Relaxed structures: Tc3Co on amorphous SiO2

The learned potential PET-MAD made the oxide and the electrode by melting and quenching. DFT then relaxed the atoms toward forces of 0.1 eV/Å.

A periodic stack of oxide and electrode (Co23O68Si34Tc67), relaxed in r2SCAN:
192
Lattice="10.5 0 0 0 10.5 0 0 0 25.9956" pbc="T T T"
Si 4.185 1.303 0.215
Si 0.95 7.526 0.319
O 2.558 7.802 0.285
O 3.78 10.234 0.338
O 2.833 2.142 0.412
O 0.482 5.965 0.404
O 5.194 8.058 0.515
O 7.217 3.432 0.564
O 7.514 9.441 0.585
Si 3.746 8.712 0.898
Si 1.472 2.768 0.986
O 5.344 1.629 1.305
O 7.541 6.975 1.301
Si 6.593 8.32 1.292
O 0.375 8.463 1.514
Si 6.732 2.365 1.721
O 0.653 1.662 1.829
O 1.841 3.996 1.973
O 7.792 1.214 2.183
O 3.603 8.693 2.527
Si 7.791 6.224 2.679
O 8.821 4.913 2.787
O 6.163 8.604 2.85
O 6.387 3.174 3.094
Si 0.24 8.976 3.062
O 9.193 9.548 3.165
Si 0.634 1.37 3.431
O 6.359 5.869 3.389
Si 8.444 0.472 3.498
O 3.819 3.287 3.479
Si 2.314 3.844 3.503
O 1.12 10.298 3.522
Si 4.73 8.686 3.7
O 8.603 6.951 3.936
O 0.769 7.674 3.906
O 9.629 1.459 4.02
O 2.293 5.337 4.139
O 1.451 2.596 4.151
Si 5.222 3.157 4.201
Si 9.115 5.424 4.353
O 4.819 10.083 4.491
O 7.357 0.279 4.684
Si 1.286 6.432 4.826
O 4.329 7.611 4.862
Si 6.508 5.528 4.978
O 0.017 5.364 5.086
O 5.362 1.939 5.209
O 5.328 4.442 5.25
O 7.94 4.811 5.293
Si 5.882 0.423 5.358
O 6.363 6.819 5.939
O 1.775 6.946 6.234
Si 4.777 7.428 6.509
O 5.884 0.059 6.946
Tc 4.408 4.147 7.354
Tc 0.645 4.017 7.476
Co 2.75 2.75 7.91
Tc 7.241 6.935 7.859
Tc 1.018 7.394 7.999
Tc 7.463 0.882 8.246
Co 6.336 3.076 8.196
Tc 0.034 9.53 8.347
Tc 2.589 0.111 8.395
Tc 5.057 8.85 8.425
Tc 4.865 1.12 8.644
Tc 8.822 3.078 8.569
Co 4.704 6.276 8.552
Tc 0.574 1.73 8.687
Tc 2.393 5.134 8.71
Tc 9.53 5.997 9.074
Tc 8.241 8.717 9.073
Tc 7.035 4.989 9.236
Tc 2.82 8.212 9.417
Co 0.469 4.044 9.807
Tc 9.152 0.636 9.939
Tc 4.563 3.832 9.851
Co 6.533 10.027 10.137
Co 2.575 2.014 10.159
Tc 6.359 7.281 10.242
Tc 6.447 2.032 10.502
Co 1.237 10.431 10.453
Tc 3.789 0.052 10.716
Tc 1.116 6.404 10.657
Tc 10.216 8.491 10.656
Tc 8.557 3.548 10.992
Tc 3.86 6.339 11.022
Tc 8.484 6.365 11.326
Tc 0.311 2.191 11.363
Tc 2.495 4.175 11.351
Tc 6.081 4.495 11.736
Tc 4.916 8.612 11.706
Co 2.178 8.432 11.865
Co 8.392 1.302 12.003
Tc 7.859 8.8 12.082
Tc 10.433 4.762 12.166
Tc 4.239 2.379 12.269
Tc 6.066 0.331 12.472
Tc 10.25 10.143 12.582
Tc 1.964 0.935 12.754
Co 1.945 6.1 12.999
Tc 6.157 6.642 13.013
Co 4.068 4.898 13.149
Tc 10.337 7.465 13.11
Co 8.221 4.778 13.205
Co 3.781 10.067 13.333
Tc 6.786 2.689 13.4
Tc 9.666 2.589 13.719
Tc 1.937 3.322 13.728
Tc 3.749 7.517 13.661
Co 1.528 9.315 14.128
Tc 8.079 0.477 14.194
Tc 6.414 8.844 14.369
Co 10.479 5.102 14.507
Co 8.213 6.774 14.489
Tc 4.351 2.974 14.822
Tc 6.157 4.787 14.819
Tc 5.309 0.535 14.982
Tc 9.241 8.939 14.954
Tc 0.207 0.756 15.117
Tc 3.037 5.333 15.346
Tc 1.31 7.091 15.269
Tc 2.747 0.863 15.369
Co 3.679 9.046 15.513
Tc 8.508 4.165 15.618
Tc 5.32 7.02 15.78
Tc 6.71 2.298 16.148
Tc 0.466 3.224 16.177
Co 7.421 10.313 16.425
Tc 9.633 6.497 16.523
Tc 1.243 9.184 16.539
Co 2.68 3.234 16.579
Co 7.609 7.974 16.566
Tc 9.032 1.642 16.731
Co 7.168 5.75 16.841
Tc 4.751 4.666 16.982
Tc 4.467 1.818 17.158
Co 1.347 5.494 17.156
Tc 3.216 7.188 17.189
Tc 5.412 9.286 17.168
Co 1.294 1.165 17.428
Tc 9.551 9.665 17.359
Tc 9.653 4.462 17.774
Tc 3.135 9.876 17.937
Tc 5.642 7.202 18.243
O 1.97 0.569 19.184
Si 3.587 8.882 20.129
O 6.612 0.707 20.17
O 3.62 4.833 20.25
O 8.7 9.414 20.217
O 1.791 2.825 20.406
O 4.405 7.374 20.395
Si 1.584 1.222 20.596
O 4.435 2.419 20.552
O 4.389 10.259 20.637
Si 3.199 3.419 20.943
O 0.077 0.763 20.954
Si 5.234 1.089 20.97
Si 7.356 10.024 20.991
Si 4.04 6.035 21.267
O 2.537 8.839 21.441
Si 9.622 10.087 21.44
O 6.358 8.936 21.687
O 2.468 0.871 21.936
O 8.297 0.224 22.159
O 5.269 5.442 22.21
O 2.754 6.226 22.265
O 10.246 8.982 22.436
O 5.781 1.293 22.498
O 2.939 3.663 22.539
Si 2.758 9.924 22.648
Si 5.638 8.836 23.17
O 4.261 9.729 23.283
Si 2.574 5.023 23.364
O 5.104 7.419 23.662
Si 5.219 5.829 23.826
O 6.961 3.215 23.904
O 1.655 9.88 23.865
Si 6.186 1.796 23.979
O 1.088 5.054 24
Si 0.163 9.232 23.991
O 6.898 9.099 24.132
O 3.81 5.235 24.425
O 9.43 10.016 24.735
O 4.778 1.777 24.784
O 6.449 5.456 24.818
O 7.237 0.97 24.904
O 0.334 7.902 24.864
O 9.002 4.717 24.989
Si 7.455 4.194 25.112
Si 7.837 9.994 25.078
Si 0.112 4.81 25.297
O 0.524 3.343 25.828

A periodic stack of oxide and electrode (Co23O68Si34Tc67), relaxed in r2SCAN:
192
Lattice="10.5 0 0 0 10.5 0 0 0 27.2169" pbc="T T T"
O 3.342 0.299 0.072
O 1.114 6.018 0.062
O 2.447 3.752 0.504
O 4.967 8.834 0.775
O 9.744 7.748 0.902
Si 6.35 8.018 0.865
O 7.524 9.064 1.218
Si 0.186 6.494 1.304
Si 3.963 9.984 1.302
O 9.77 5.219 1.738
O 9.773 10.319 1.679
O 1.401 1.554 1.814
Si 9.018 8.894 1.798
Si 2.185 3.002 1.943
O 2.699 9.175 1.937
O 6.185 6.832 1.997
O 4.727 0.565 2.244
Si 10.44 1.104 2.407
O 9.568 2.491 2.36
O 1.085 7.092 2.533
O 3.551 2.791 2.773
O 1.208 3.935 2.838
Si 10.082 3.995 2.77
O 3.615 6.785 2.756
Si 2.428 7.899 2.892
Si 5.123 7.142 3.174
O 8.872 8.362 3.326
Si 4.364 1.565 3.472
O 5.24 8.778 3.482
O 0.077 0.556 3.944
O 9.468 4.375 4.171
O 5.607 2.156 4.325
O 3.377 0.683 4.438
O 2.409 8.552 4.384
O 5.46 6.813 4.76
Si 8.572 8.109 4.89
Si 5.622 8.448 5.049
Si 2.93 9.85 5.216
O 8.559 6.547 5.271
O 7.158 8.811 5.34
Si 10.468 0.008 5.447
O 7.158 4.183 5.356
Si 8.626 4.901 5.435
O 9.743 9.014 5.641
Si 6.252 2.845 5.694
O 4.429 9.275 5.868
O 1.526 10.299 5.985
O 9.702 1.064 6.386
O 7.261 1.748 6.357
O 4.999 3.303 6.633
O 9.5 4.432 6.712
Si 8.411 1.377 7.527
Tc 3.229 2.68 7.821
Tc 0.867 3.915 7.752
Tc 9.688 8.646 7.957
Tc 4.817 9.398 7.981
Tc 0.974 0.475 8.245
Tc 5.234 4.699 8.204
Co 0.799 6.532 8.282
Tc 2.464 8.243 8.495
Tc 2.804 5.168 8.628
Co 7.096 6.305 8.56
Tc 8.855 4.511 8.688
Tc 3.292 0.524 8.938
Tc 7.396 8.617 8.929
Tc 6.254 0.491 9.126
Tc 4.703 7.263 9.241
Co 8.911 0.088 9.334
Tc 0.119 2.315 9.514
Tc 9.391 6.771 9.589
Tc 5.204 2.712 9.74
Tc 8.151 2.435 9.806
Tc 0.542 9.17 10.001
Co 0.595 4.808 10.05
Co 6.762 4.521 10.154
Tc 2.652 3.126 10.411
Tc 2.229 6.767 10.44
Co 4.376 4.974 10.541
Co 1.683 0.777 10.843
Tc 6.959 6.865 10.902
Tc 5.607 9.142 10.919
Co 2.918 9.153 10.864
Tc 8.762 8.747 11.231
Co 7.232 0.403 11.322
Tc 4.294 0.833 11.298
Tc 8.952 4.588 11.506
Tc 9.649 0.822 11.665
Tc 0.056 6.812 11.789
Tc 4.528 6.939 11.937
Tc 6.752 2.751 11.972
Tc 0.516 2.976 12.027
Tc 2.348 4.958 12.336
Tc 4.237 3.191 12.46
Tc 6.172 5.101 12.643
Tc 0.807 9.6 12.557
Tc 2.29 7.577 12.969
Tc 6.883 9.031 13.131
Tc 4.084 9.347 13.114
Tc 8.341 6.484 13.156
Tc 2.473 1.008 13.288
Co 8.039 1.3 13.405
Co 0.079 5.037 13.496
Tc 5.612 0.844 13.565
Co 9.109 9.605 13.669
Tc 8.784 3.5 13.861
Co 1.845 3.283 14.055
Co 5.806 7.163 14.216
Tc 10.487 1.176 14.274
Tc 0.05 7.61 14.328
Co 6.448 2.964 14.508
Tc 4.207 5.151 14.478
Co 1.745 9.535 14.852
Tc 4.035 2.5 15.029
Tc 1.817 5.793 14.986
Co 3.81 0.1 15.23
Tc 7.013 5.298 15.197
Tc 3.573 7.717 15.158
Tc 8.091 7.862 15.37
Tc 7.832 0.453 15.554
Tc 5.755 9.301 15.568
Tc 9.465 5.681 15.701
Tc 0.176 3.417 15.846
Tc 1.895 1.442 15.986
Tc 10.035 9.54 15.994
Co 2.593 3.915 16.321
Tc 5.722 1.291 16.558
Tc 7.841 3.122 16.604
Tc 5.3 4.017 16.572
Tc 5.665 6.991 16.743
Tc 1.222 7.72 16.753
Tc 9.762 1.372 17.003
Tc 3.498 5.985 17.118
Tc 3.458 9.12 17.128
Co 0.951 5.437 17.297
Co 1.328 10.158 17.406
Tc 7.625 8.994 17.49
Tc 7.794 5.626 17.615
Co 9.476 7.391 17.554
Tc 9.65 4.064 18.025
Co 5.516 9.774 18.033
Tc 7.539 0.924 18.162
Co 9.698 9.812 18.352
O 10.373 3.267 19.932
O 2.221 2.081 20.526
O 4.681 0.87 20.851
Si 0.654 2.089 20.88
O 5.86 5.569 20.893
O 0.05 0.587 21.004
O 10.263 8.306 21.129
Si 3.632 2.083 21.304
Si 9.966 4.152 21.317
O 4.296 3.533 21.37
O 8.355 4.165 21.374
O 0.017 5.649 21.604
Si 7.262 5.323 21.734
O 8.128 6.69 21.773
Si 10.424 9.742 21.92
Si 9.716 7.02 21.978
Si 4.986 4.801 22.088
O 0.292 3.037 22.193
Si 4.574 0.239 22.372
O 3.873 9.29 22.534
O 3.476 1.419 22.809
O 1.25 9.629 22.845
O 9.046 9.795 22.81
O 6.381 4.672 22.991
O 3.837 5.474 22.991
O 5.939 0.356 23.231
Si 2.592 9.057 23.537
O 9.841 7.464 23.565
O 2.469 7.487 23.909
Si 8.869 8.703 24.03
O 7.415 8.01 24.203
O 10.057 1.619 24.339
Si 3.525 6.327 24.338
O 4.913 7.065 24.754
Si 6.027 0.482 24.859
O 2.912 9.864 24.891
Si 6.171 7.947 25.241
O 7.485 1.078 25.278
O 9.244 9.631 25.326
Si 9.086 0.77 25.394
O 4.725 1.321 25.356
O 2.894 5.359 25.501
O 5.805 9.505 25.477
O 2.022 1.708 25.553
Si 0.495 2.22 25.579
Si 3.256 0.692 25.745
O 0.663 3.827 25.799
O 9.939 1.464 26.648
Si 1.807 4.734 26.563
O 6.644 7.323 26.658

A periodic stack of oxide and electrode (Co23O68Si34Tc67), relaxed in r2SCAN:
192
Lattice="10.5 0 0 0 10.5 0 0 0 27.3841" pbc="T T T"
O 10.254 2.603 0.208
Si 2.037 5.797 0.181
Si 0.727 10.059 0.328
Si 9.898 7.221 0.559
O 0.491 6.022 0.651
O 0.14 8.629 0.733
O 2.847 4.916 1.315
O 5.36 8.5 1.309
Si 2.81 3.274 1.476
O 0.571 0.549 1.599
Si 0.111 2.109 1.721
O 8.786 7.156 1.723
O 1.397 2.952 2.22
O 3.954 2.445 2.262
O 5.82 0.409 2.371
O 9.341 2.282 2.725
Si 5.748 9.286 2.665
Si 5.062 1.645 3.133
Si 8.37 7.567 3.22
O 7.207 8.724 3.203
O 6.001 2.863 3.658
O 4.474 9.005 3.664
O 7.757 6.233 3.898
O 9.762 7.857 4.077
Si 9.248 2.534 4.337
O 2.078 10.492 4.307
O 4.497 0.885 4.465
O 9.381 4.15 4.554
Si 3.624 10.009 4.639
O 3.491 4.705 4.753
O 10.494 1.687 4.888
O 7.862 2.136 5.143
Si 8.35 5.29 5.058
O 1.087 5.911 5.095
Si 6.499 3.085 5.194
Si 1.423 1.102 5.325
Si 0.05 7.168 5.345
O 2.527 2.285 5.367
O 7.052 4.547 5.661
Si 3.58 3.406 5.773
Si 2.529 5.57 5.774
O 5.109 2.951 6.075
O 9.215 6.341 6.053
O 0.922 8.25 6.141
O 3.461 9.363 6.113
O 3.134 6.886 6.417
O 1.21 0.546 6.829
O 2.689 4.287 6.918
Si 2.437 8.303 6.973
Tc 8.663 6.773 8.144
Tc 10.285 0.655 8.363
Tc 2.456 0.301 8.493
Tc 2.32 2.987 8.742
Tc 8.558 2.381 8.875
Co 4.734 9.571 8.927
Tc 6.963 0.065 9.088
Tc 9.071 9.268 9.099
Tc 0.244 7.083 9.423
Tc 2.275 8.533 9.436
Co 6.334 2.765 9.465
Tc 8.636 4.881 9.489
Tc 6.705 7.853 9.464
Co 4.315 4.205 9.698
Tc 4.24 1.558 9.783
Tc 2.08 5.435 9.761
Tc 4.383 6.947 9.76
Tc 0.149 3.26 9.906
Tc 1.318 0.953 10.566
Tc 6.449 5.138 10.599
Tc 9.211 0.93 10.831
Co 8.592 7.054 10.823
Co 10.403 5.438 11.15
Tc 6.433 0.964 11.248
Tc 4.641 9.179 11.163
Co 7.752 9.326 11.201
Tc 2.612 3.128 11.281
Tc 10.275 8.86 11.312
Tc 7.8 3.055 11.484
Co 5.22 3.196 11.591
Tc 4.002 5.519 11.843
Tc 2.001 7.053 11.752
Tc 6.177 7.277 12.045
Tc 2.311 9.669 11.965
Tc 4.133 1.006 12.43
Tc 10.275 3.056 12.438
Tc 8.385 5.505 12.673
Co 1.635 4.808 12.783
Co 0.019 0.38 12.864
Co 0.021 6.763 13.047
Tc 8.503 8.129 13.194
Tc 6.013 9.637 13.218
Tc 8.155 0.727 13.254
Co 3.826 7.771 13.313
Tc 1.909 1.666 13.37
Co 3.79 3.47 13.444
Tc 6.075 4.724 13.404
Tc 5.963 2.048 13.804
Tc 0.967 8.835 13.808
Co 8.102 3.312 14.06
Co 3.23 10.009 14.357
Tc 10.121 4.811 14.473
Tc 1.763 6.505 14.736
Tc 6.086 7.292 14.736
Tc 10.188 2.096 14.777
Tc 4.088 5.447 14.86
Tc 1.919 3.771 15.053
Co 9.888 10.118 15.115
Co 7.791 5.531 15.196
Co 9.694 7.426 15.286
Tc 3.921 1.933 15.389
Tc 7.654 9.213 15.365
Co 5.412 10.399 15.369
Co 3.775 7.783 15.73
Tc 7.601 1.269 15.798
Tc 1.64 0.873 15.915
Tc 6.273 3.658 15.892
Tc 1.453 8.761 16.261
Co 8.876 3.566 16.351
Co 7.71 7.246 16.887
Tc 10.392 5.634 16.974
Tc 5.287 6.131 17.007
Tc 3.622 10.031 16.981
Tc 2.431 5.918 17.067
Tc 9.829 1.135 17.223
Tc 0.988 3.164 17.248
Tc 3.84 3.799 17.163
Tc 5.856 8.869 17.202
Tc 9.578 8.869 17.304
Tc 5.417 1.332 17.437
Co 2.881 1.679 17.842
Tc 7.568 5.013 17.779
Tc 7.681 10.168 18.058
Tc 7.649 2.245 18.183
Tc 3.449 7.873 18.201
Tc 1.201 10.384 18.25
Co 9.59 3.777 18.611
Tc 1.074 7.691 18.619
Tc 9.19 6.682 18.72
Tc 5.718 3.768 18.798
Si 8.711 1.616 20.289
O 9.669 3.087 20.477
O 5.593 3.37 20.68
O 9.78 0.403 20.793
O 10.153 8.136 21.094
O 0.249 5.45 21.332
O 7.605 1.762 21.512
O 5.052 0.907 21.598
Si 6.045 2.225 21.712
Si 10.001 4.034 21.741
Si 9.879 9.641 21.81
Si 0.214 6.911 22.068
O 8.452 9.527 22.53
O 8.688 4.492 22.607
O 1.674 7.39 22.579
O 3.271 9.515 22.558
O 0.391 3.105 22.735
Si 4.588 10.427 22.805
O 0.633 9.763 22.86
O 5.839 9.43 23.112
Si 1.957 8.863 23.243
O 5.901 2.737 23.27
O 9.682 6.795 23.318
Si 7.346 9.515 23.689
Si 9.04 5.416 23.908
O 4.228 0.89 24.072
Si 0.225 3.159 24.346
Si 5.01 2.25 24.527
O 7.474 0.344 24.598
O 7.621 8.265 24.641
O 10.234 4.666 24.716
O 2.14 8.649 24.846
O 7.78 5.712 24.861
O 9.604 2.178 24.96
O 1.592 2.703 25.03
O 4.038 3.441 25.015
Si 7.741 7.095 25.715
O 5.803 1.843 25.881
Si 2.705 3.451 25.912
Si 6.946 0.734 26.08
O 2.19 4.952 26.193
O 4.414 8.747 26.161
Si 2.824 8.606 26.321
O 10.388 0.196 26.482
Si 9.608 1.615 26.469
O 9.136 7.169 26.525
O 6.489 7.217 26.723
O 6.575 9.897 26.887
O 8.096 1.421 26.955
Si 5.695 8.576 27.121
O 2.612 7.254 27.192
O 2.249 9.834 27.215
O 2.869 2.694 27.337

A periodic stack of oxide and electrode (Co23O68Si34Tc67), relaxed in r2SCAN:
192
Lattice="10.5 0 0 0 10.5 0 0 0 26.502" pbc="T T T"
Si 0.852 1.676 0.044
O 2.706 8.079 0.136
Si 6.75 3.447 0.259
O 5.448 4.399 0.267
O 9.928 2.207 0.635
Si 3.948 4.77 0.755
O 8.053 4.107 0.95
O 6.431 2.088 1.078
O 7.928 8.632 1.182
O 1.9 1.639 1.254
O 0.097 4.633 1.375
Si 9.446 3.496 1.492
O 3.901 6.177 1.561
Si 2.834 7.391 1.609
O 3.454 3.635 1.786
O 1.397 6.824 2.06
O 4.286 1.158 2.24
Si 3.01 2.172 2.295
O 9.288 6.691 2.335
Si 0.177 5.868 2.424
Si 5.812 1.64 2.492
Si 8.67 8.161 2.529
O 3.291 8.5 2.678
O 9.899 9.118 2.997
O 9.28 3.162 3.082
O 6.802 0.534 3.168
O 5.676 2.863 3.579
O 7.533 8.233 3.685
O 2.466 2.298 3.817
O 6.759 5.697 3.8
O 0.281 5.189 3.899
O 0.844 0.387 4.319
Si 3.639 8.506 4.253
Si 9.894 3.914 4.404
Si 6.537 7.21 4.426
Si 10.207 9.77 4.449
O 5.023 7.697 4.462
Si 7.372 0.451 4.703
O 3.841 10.041 4.735
O 8.846 10.447 4.946
Si 1.465 1.746 4.977
O 2.459 7.852 5.124
Si 5.935 2.723 5.177
O 0.303 2.866 5.212
O 7.345 1.949 5.325
O 8.698 4.496 5.341
Si 7.246 5.181 5.297
O 0.065 8.689 5.62
O 6.319 10.083 5.571
O 4.794 1.753 5.849
Si 4.806 0.085 5.905
O 6.094 4.169 5.861
O 7.095 6.703 5.916
O 2.104 1.402 6.433
Si 1.511 8.146 6.467
O 4.451 10.037 7.36
Tc 1.365 10.485 7.735
Tc 9.829 8.842 7.869
Tc 3.762 2.417 8.063
Tc 0.894 6.683 8.268
Tc 4.3 4.83 8.447
Tc 3.117 8.658 8.566
Tc 5.814 0.162 8.851
Co 6.042 3.075 8.958
Tc 5.611 7.695 9.274
Tc 7.91 1.415 9.388
Tc 8.553 4.148 9.402
Co 6.484 5.546 9.427
Co 10.138 0.12 9.529
Tc 7.955 9.32 9.501
Tc 0.076 2.479 9.674
Tc 0.9 8.563 9.733
Tc 2.51 3.429 9.807
Tc 2.837 6.324 9.773
Tc 2.414 0.414 9.877
Co 0.469 4.897 9.858
Tc 9.152 6.793 9.93
Tc 4.647 1.697 10.42
Tc 4.799 4.234 10.785
Tc 4.554 9.411 10.79
Co 7.138 2.982 11.109
Tc 6.957 7.982 11.372
Tc 6.656 0.337 11.477
Tc 9.226 1.362 11.538
Tc 0.696 6.61 11.581
Tc 4.525 6.912 11.636
Tc 9.634 9.154 11.583
Tc 9.069 4.421 11.668
Co 6.74 5.467 11.698
Tc 1.106 0.644 11.937
Tc 0.828 3.258 11.922
Tc 2.346 8.696 11.881
Co 2.612 5.119 11.977
Co 3.172 2.804 12.212
Co 5.506 2.45 12.723
Tc 3.712 0.54 12.767
Tc 8.82 6.713 12.765
Tc 4.828 4.865 13.342
Co 7.241 4.031 13.425
Tc 7.676 1.668 13.455
Tc 4.713 8.636 13.539
Tc 7.71 9.279 13.455
Tc 0.535 5.204 13.666
Co 2.689 6.965 13.662
Tc 10.002 0.059 13.878
Tc 6.488 6.704 13.918
Tc 0.307 7.97 13.913
Tc 1.659 2.015 14.113
Tc 9.701 2.96 14.148
Tc 2.103 9.784 14.304
Tc 5.591 0.49 14.377
Co 4.139 2.651 14.557
Tc 2.768 4.676 14.738
Tc 8.538 5.188 15.066
Co 8.697 7.62 15.217
Tc 6.505 8.782 15.61
Tc 8.034 0.356 15.664
Co 7.689 2.856 15.669
Tc 4.372 6.758 15.687
Tc 5.681 4.259 15.784
Co 2.058 7.749 15.812
Co 3.117 1.151 15.976
Co 10.259 9.268 15.956
Tc 4.003 9.402 16.045
Tc 0.311 5.907 16.075
Tc 10.421 1.217 16.221
Tc 1.346 3.266 16.317
Tc 5.598 1.604 16.516
Co 6.824 6.519 16.503
Co 9.595 3.749 16.698
Co 3.638 3.391 16.971
Tc 2.53 5.622 17.145
Tc 1.716 9.841 17.199
Co 8.915 5.935 17.449
Co 7.384 4.265 17.535
Tc 8.439 8.386 17.598
Tc 8.375 1.849 17.756
Tc 5.096 5.446 17.832
Tc 0.433 7.726 17.75
Co 4.229 0.261 17.969
Tc 3.156 7.813 18.023
Tc 5.511 8.261 17.999
Tc 6.91 10.361 17.996
Tc 2.04 1.622 18.163
Tc 10.016 0.326 18.506
Tc 7.159 6.827 18.974
O 4.563 4.224 19.516
Si 3.284 3.005 19.757
O 0.743 1.294 19.908
O 6.931 2.82 20.394
O 1.873 3.597 20.489
Si 5.517 3.583 20.725
O 9.577 3.113 20.847
Si 0.653 2.59 20.907
O 4.308 2.545 21.071
O 8.555 0.704 21.261
Si 8.219 2.312 21.265
O 9.829 8.787 21.278
O 7.811 6.663 21.376
O 5.837 4.875 21.667
Si 8.892 7.695 22.092
Si 9.156 10.035 22.187
O 0.847 2.264 22.503
Si 6.777 5.892 22.471
O 7.729 2.571 22.781
O 8.088 8.946 22.839
O 9.72 6.779 23.135
O 6.033 7.124 23.187
O 10.075 0.096 23.406
O 1.666 4.427 23.637
O 7.608 5.074 23.576
Si 0.715 3.136 23.854
Si 8.074 3.573 23.987
O 9.672 3.544 24.179
O 2.541 6.794 24.259
O 4.198 8.84 24.324
Si 5.573 7.928 24.509
Si 10.078 7.057 24.706
O 0.385 8.463 24.725
Si 1.921 5.433 24.861
Si 10.3 9.953 24.895
O 1.284 2.534 25.244
O 7.201 3.095 25.248
Si 3.419 7.72 25.238
O 6.625 8.78 25.34
O 0.444 5.889 25.387
O 4.824 6.883 25.527
O 8.731 7.259 25.578
O 8.872 9.927 25.633
O 0.778 0.201 25.908
O 2.871 4.854 26.032
Si 8.029 8.638 26.083

A periodic stack of oxide and electrode (Co23O68Si34Tc67), relaxed in r2SCAN:
192
Lattice="10.5 0 0 0 10.5 0 0 0 27.4307" pbc="T T T"
Si 0.187 0.684 0.207
O 5.311 4.716 0.416
Si 0.225 6.375 0.436
O 0.849 2.081 0.786
Si 10.442 3.446 0.82
O 4.234 8.158 0.925
O 6.915 9.888 0.87
O 0.523 4.919 1.095
O 0.437 9.994 1.273
O 10.263 7.44 1.567
Si 5.215 5.377 1.858
O 9.29 3.26 1.954
O 6.456 6.491 1.976
O 3.71 5.938 2.096
Si 3.531 7.559 2.237
Si 0.544 8.694 2.244
Si 7.137 10.311 2.401
O 2.056 8.165 2.451
O 8.676 0.264 2.627
O 6.214 1.158 2.679
O 5.819 4.563 3.176
Si 6.941 5.787 3.395
O 6.818 9.081 3.427
Si 9.18 3.831 3.465
O 8.462 5.281 3.47
O 4.388 7.961 3.516
O 10.4 9.15 3.671
Si 9.662 0.087 3.911
Si 5.423 1.404 4.048
O 0.334 1.227 4.05
O 0.163 3.862 4.144
O 3.995 2.165 4.207
Si 5.754 8.19 4.327
O 8.307 2.823 4.363
O 4.996 10.394 4.463
O 6.591 6.806 4.588
Si 0.481 2.535 5.042
O 8.689 0.303 5.208
O 6.342 1.912 5.306
Si 3.316 1.929 5.693
Si 8.415 1.856 5.7
O 1.922 2.678 5.723
O 5.119 8.454 5.862
Si 4.588 9.974 5.976
O 3.179 0.318 6.096
O 9.907 2.369 6.239
O 4.38 2.574 6.755
O 5.613 0.196 7.029
Si 5.962 1.87 7.014
O 7.652 1.948 7.158
Tc 1.979 7.089 8.713
Tc 4.86 2.863 8.95
Tc 5.19 0.082 9.115
Co 7.385 1.714 9.121
Tc 2.729 4.657 9.215
Co 5.507 5.397 9.274
Tc 9.452 3.102 9.435
Co 9.454 0.433 9.61
Tc 5.805 7.766 9.553
Tc 9.812 8.176 9.644
Co 0.214 5.668 9.684
Tc 8.189 6.002 9.842
Tc 1.234 10.055 9.752
Tc 3.524 8.997 9.906
Tc 3.189 1.415 9.968
Tc 7.415 9.956 10.091
Tc 7.034 3.804 10.165
Co 3.679 6.485 10.342
Tc 0.634 1.802 10.782
Tc 1.522 7.714 10.912
Tc 1.518 4.145 11.15
Tc 5.7 1.579 11.215
Tc 4.313 4.09 11.305
Tc 7.79 7.886 11.428
Co 5.296 9.54 11.434
Tc 5.846 6.233 11.534
Tc 8.459 1.792 11.593
Tc 9.434 4.306 11.597
Tc 10.118 9.849 11.76
Tc 9.885 6.71 11.871
Co 3.136 1.768 12.182
Tc 2.357 10.069 12.246
Co 2.646 5.93 12.456
Tc 6.732 3.8 12.606
Tc 3.91 7.945 12.621
Tc 7.365 10.188 12.622
Tc 0.654 2.147 13.196
Co 6.259 8.122 13.341
Tc 7.757 5.958 13.371
Co 4.801 2.66 13.467
Tc 2.702 3.796 13.497
Tc 1.031 7.626 13.505
Tc 4.885 0.115 13.686
Co 6.862 1.72 13.794
Tc 0.476 4.915 13.825
Tc 4.995 5.58 13.837
Tc 8.933 8.535 13.922
Tc 8.88 3.375 13.977
Tc 9.093 0.804 14.098
Tc 0.734 10.157 14.269
Tc 2.893 9 14.664
Tc 2.723 1.351 14.861
Tc 2.702 6.22 15.038
Co 9.678 6.466 14.994
Co 4.851 7.873 15.15
Tc 6.706 4.199 15.421
Tc 6.74 9.801 15.443
Tc 4.077 3.818 15.637
Tc 7.294 7.176 15.568
Co 5.375 1.784 15.65
Co 1.555 3.587 15.758
Co 0.74 8.084 15.886
Tc 7.85 1.775 16.113
Tc 0.19 1.697 16.21
Tc 9.315 9.755 16.244
Co 4.32 10.219 16.151
Tc 9.487 4.139 16.278
Co 5.061 5.928 16.401
Tc 0.793 5.861 16.807
Tc 1.763 10.142 16.849
Co 9.265 7.407 17.125
Tc 3.08 7.743 17.234
Tc 3.274 1.975 17.299
Tc 5.488 8.327 17.53
Tc 3.056 4.951 17.617
Tc 6.134 0.685 17.72
Tc 5.568 3.668 17.656
Tc 7.235 5.889 17.7
Tc 9.096 1.037 18.127
Co 7.892 3.304 18.051
Tc 0.803 3.389 18.081
Tc 7.779 9.146 18.068
Co 10.402 9.215 18.353
Co 3.82 10.254 18.387
Co 9.445 5.196 18.471
Tc 1.104 0.973 18.705
Tc 5.068 6.03 18.886
Tc 0.407 6.987 18.991
Tc 2.242 8.866 19.183
Tc 8.604 7.233 19.523
Si 9.077 3.637 19.942
O 1.828 7.154 20.389
O 5.782 5.503 20.617
O 0.016 3.068 20.681
O 8.075 3.987 21.22
Si 6.976 5.123 21.608
O 7.906 6.533 21.762
O 1.478 1.021 21.952
Si 1.481 7.215 21.968
Si 0.413 2.294 22.056
O 8.738 8.965 22.14
O 9.505 1.443 22.312
O 1.906 8.777 22.265
O 10.445 6.979 22.431
O 2.304 5.939 22.551
Si 8.914 7.43 22.712
Si 9.076 10.436 22.839
Si 1.468 10.195 22.924
O 1.114 3.456 23.038
O 6.276 4.615 22.982
O 7.641 0.192 23.52
O 3.705 3.872 23.488
Si 2.24 4.602 23.492
O 10.472 10.029 23.58
O 5.814 2.148 23.921
Si 5.285 3.713 23.89
O 2.419 10.45 24.197
O 8.559 7.125 24.265
Si 7.049 1.291 24.538
O 8.299 2.268 24.934
O 1.905 5.339 24.942
O 1.516 8.14 25.121
O 5.428 4.247 25.39
Si 1.951 9.687 25.552
Si 2.181 6.747 25.718
O 6.743 0.457 25.901
O 3.768 7.046 25.888
Si 8.369 7.017 25.888
O 0.84 0.111 26.271
O 7.2 5.948 26.284
O 5.692 8.666 26.265
O 8.179 8.568 26.377
Si 8.599 2.511 26.504
O 3.225 9.58 26.518
Si 6.372 4.582 26.635
O 9.685 6.435 26.632
O 9.823 3.535 26.745
Si 6.938 9.565 26.727
Si 4.228 8.338 26.768
O 7.288 3.299 27.057
O 9.134 1.124 27.242
O 1.667 6.74 27.251
